Relaxed structures from a DFT study of the aqueous equilibrium [Al(H2O)6]³⁺ + C3H6NO2⁻ ⇌ [Al(C3H7NO2)(OH)(H2O)4]²⁺ + H2O; ligand, in any protonation state: L-alaninate

They can include metastable forms and fragments. Learned potentials proposed many of the starting structures.

A dissolved species (1 Al, 3 C, 16 H, 1 N and 7 O atoms, charge +2, singlet), relaxed in B3LYP-D4 in a continuum of water:
28
pbc="F F F"
Al -1.228 -0.759 1.124
N 2.315 1.338 -0.436
C 1.329 1.343 -1.56
C 1.917 0.647 -2.783
C 0.022 0.698 -1.101
O -0.952 0.728 -1.87
O 0.04 0.157 0.058
H 2.561 0.378 -0.152
H 3.184 1.815 -0.714
H 1.117 2.399 -1.783
H 2.847 1.147 -3.091
H 2.128 -0.412 -2.566
H 1.2 0.703 -3.612
O -1.717 1.01 1.813
O -2.505 -0.647 -0.329
O -2.36 -1.471 2.291
O -0.627 -2.443 0.285
O 0.295 -0.951 2.344
H 1.948 1.817 0.397
H -2.152 1.061 2.68
H -1.089 1.748 1.76
H -2.139 -0.083 -1.075
H -3.402 -0.344 -0.117
H -2.528 -2.418 2.21
H -1.3 -2.996 -0.145
H -0.071 -3.041 0.813
H 1.062 -0.359 2.268
H 0.105 -1.065 3.29

A dissolved species (1 Al, 3 C, 14 H, 1 N and 6 O atoms, charge +2, singlet), relaxed in B3LYP-D4 in a continuum of water:
25
pbc="F F F"
Al 0.288 0.461 0.771
N -1.057 -0.72 -0.12
C -0.401 -1.502 -1.212
C -0.898 -1.072 -2.592
C 1.121 -1.332 -1.099
O 1.526 -0.437 -0.247
O 1.88 -2.003 -1.794
H -1.851 -0.192 -0.494
H -1.458 -1.363 0.569
H -0.614 -2.57 -1.061
H -0.695 -0.005 -2.766
H -1.982 -1.246 -2.67
H -0.395 -1.659 -3.373
O -1.093 1.297 1.808
O 1.592 1.58 1.635
O 0.067 1.828 -0.576
O 0.508 -0.799 2.223
H -1.976 1.486 1.446
H -0.866 2.029 2.408
H 2.264 1.192 2.222
H 2.016 2.305 1.145
H 0.737 1.932 -1.273
H -0.271 2.713 -0.357
H 0.236 -0.589 3.132
H 1.319 -1.334 2.275

A dissolved species (1 Al, 3 C, 14 H, 1 N and 6 O atoms, charge +2, singlet), relaxed in B3LYP-D4 in a continuum of water:
25
pbc="F F F"
Al -0.453 0.588 1.907
N 0.02 -1.171 -3.103
C 0.726 -0.73 -1.863
C 1.714 0.389 -2.177
C -0.311 -0.328 -0.821
O -1.516 -0.334 -1.091
O 0.198 0 0.318
H -0.647 -1.933 -2.915
H 0.695 -1.512 -3.801
H 1.258 -1.611 -1.474
H 2.262 0.657 -1.264
H 1.19 1.28 -2.554
H 2.438 0.047 -2.931
O -2.267 0.463 1.265
O -0.497 2.236 2.446
O -0.893 -0.825 3.047
O 1.338 0.419 2.634
H -0.512 -0.399 -3.533
H -2.279 0.192 0.301
H -2.882 1.205 1.39
H -1.303 2.751 2.307
H -0.299 -1.237 3.696
H -1.768 -1.247 3.086
H 1.781 1.226 2.947
H 2.007 -0.125 2.185

A dissolved species (1 Al, 3 C, 16 H, 1 N and 7 O atoms, charge +2, singlet), relaxed in B3LYP-D4 in a continuum of water:
28
pbc="F F F"
Al -1.028 -0.293 -1.489
N 0.406 -0.142 2.673
C 1.263 0.829 1.925
C 2.734 0.449 2.061
C 0.813 0.899 0.467
O -0.116 0.089 0.125
O 1.373 1.715 -0.283
H 0.506 -1.098 2.305
H 0.665 -0.16 3.67
H 1.078 1.816 2.374
H 3.351 1.2 1.551
H 3.021 0.425 3.123
H 2.927 -0.537 1.611
O 0.352 -1.655 -1.868
O -1.912 -1.649 -0.382
O -2.072 -0.628 -2.886
O -2.277 1.124 -0.964
O 0.13 0.952 -2.417
H 0.705 1.45 -1.762
H -1.737 -1.263 -3.531
H 0.116 -2.589 -1.739
H -2.796 -1.952 -0.648
H -2.364 1.382 -0.031
H -1.905 -1.571 0.587
H -0.592 0.104 2.615
H -3.17 1.113 -1.346
H 0.813 -1.601 -2.722
H -0.284 1.591 -3.019

A dissolved species with 12 outer waters (1 Al, 3 C, 40 H, 1 N and 19 O atoms, charge +2, singlet), relaxed in B3LYP-D4 in a continuum of water:
64
pbc="F F F"
Al -0.456 -0.323 -0.767
N 1.463 -1.054 3.009
C 2.065 0.246 2.597
C 3.587 0.152 2.57
C 1.473 0.662 1.25
O 0.525 -0.068 0.823
O 1.928 1.665 0.664
H 1.684 -1.803 2.307
H 1.825 -1.344 3.925
H 1.744 1.001 3.332
H 4.013 1.13 2.311
H 3.964 -0.14 3.561
H 3.919 -0.588 1.826
O 0.81 -1.72 -1.221
O -1.428 -1.676 0.32
O -1.451 -0.62 -2.262
O -1.701 0.981 -0.17
O 0.691 1.02 -1.622
H 1.225 1.481 -0.923
H -1.075 -1.279 -2.861
H 1.295 -2.143 -0.455
H -2.348 -1.801 -0.033
H -1.732 1.3 0.77
H -1.507 -1.4 1.276
H 0.424 -0.992 3.072
H -2.42 1.442 -0.681
H 1.485 -1.483 -1.908
H 0.296 1.724 -2.215
O -1.642 1.911 2.341
H -1.017 2.638 2.062
H -2.454 2.354 2.63
O -3.648 -1.777 -1.205
H -4.319 -1.111 -0.992
H -2.971 -1.299 -1.754
O -1.459 4.302 -1.026
H -2.292 3.79 -1.024
H -0.983 3.93 -1.801
O -2.484 1.322 -3.711
H -2.107 0.527 -3.22
H -2.852 0.995 -4.545
O -0.487 -4.264 1.017
H -0.625 -4.915 0.313
H -0.888 -3.435 0.68
O -3.546 2.373 -1.475
H -4.477 2.18 -1.288
H -3.37 2.046 -2.393
O 4.264 -4.276 0.763
H 4.534 -4.493 -0.144
H 5.001 -3.752 1.116
O 0.001 3.743 1.253
H 0.731 3.158 0.973
H -0.501 3.941 0.422
O -1.402 -0.8 2.871
H -1.507 0.177 2.788
H -2.041 -1.085 3.54
O 1.886 -2.902 0.921
H 2.728 -3.412 0.847
H 1.156 -3.56 1.011
O -0.365 2.881 -3.176
H 0.177 3.181 -3.921
H -1.141 2.4 -3.564
O 2.414 -0.677 -3.115
H 2.027 0.155 -2.775
H 3.361 -0.616 -2.915

A dissolved species with 12 outer waters (1 Al, 3 C, 38 H, 1 N and 18 O atoms, charge +2, singlet), relaxed in B3LYP-D4 in a continuum of water:
61
pbc="F F F"
Al -0.048 -0.34 0.528
N -1.459 -1.68 0.013
C -0.905 -2.665 -0.952
C -1.394 -2.421 -2.38
C 0.622 -2.613 -0.875
O 1.126 -1.608 -0.236
O 1.309 -3.498 -1.399
H -2.303 -1.241 -0.367
H -1.762 -2.199 0.851
H -1.198 -3.679 -0.642
H -1.111 -1.417 -2.727
H -2.49 -2.512 -2.415
H -0.963 -3.168 -3.06
O -1.375 0.83 1.286
O 1.385 0.83 0.983
O -0.212 0.534 -1.159
O 0.23 -1.134 2.246
H -2.293 0.72 0.895
H -1.169 1.804 1.183
H 1.68 0.856 1.905
H 1.534 1.738 0.564
H 0.594 0.83 -1.665
H -0.942 1.195 -1.335
H -0.458 -0.971 2.946
H 0.526 -2.088 2.315
O 3.816 4.662 0.419
H 4.359 4.291 1.134
H 3.562 5.543 0.739
O 2.873 -4.427 0.697
H 3.679 -3.905 0.826
H 2.487 -4.095 -0.145
O -3.632 0.557 -0.057
H -4.459 0.897 0.317
H -3.326 1.235 -0.706
O 3.488 -0.635 -1.328
H 2.731 -1.049 -0.854
H 4.087 -0.332 -0.63
O -2.154 2.309 -1.509
H -1.838 2.939 -0.827
H -2.201 2.801 -2.365
O 2.012 1.382 -2.36
H 2.067 1.424 -3.326
H 2.651 0.679 -2.066
O 1.677 3.103 -0.24
H 1.861 2.713 -1.124
H 2.455 3.665 0.001
O -0.874 3.385 0.699
H 0.058 3.431 0.372
H -0.992 4.13 1.306
O -1.779 -0.416 3.852
H -1.554 0.032 4.682
H -1.91 0.299 3.202
O -1.909 -3.738 2.124
H -0.937 -3.823 2.233
H -2.216 -3.373 2.967
O 0.908 -3.688 2.435
H 1.189 -3.96 3.322
H 1.639 -3.97 1.823
O -2.3 3.563 -3.938
H -2.967 4.268 -3.976
H -1.473 3.997 -4.202
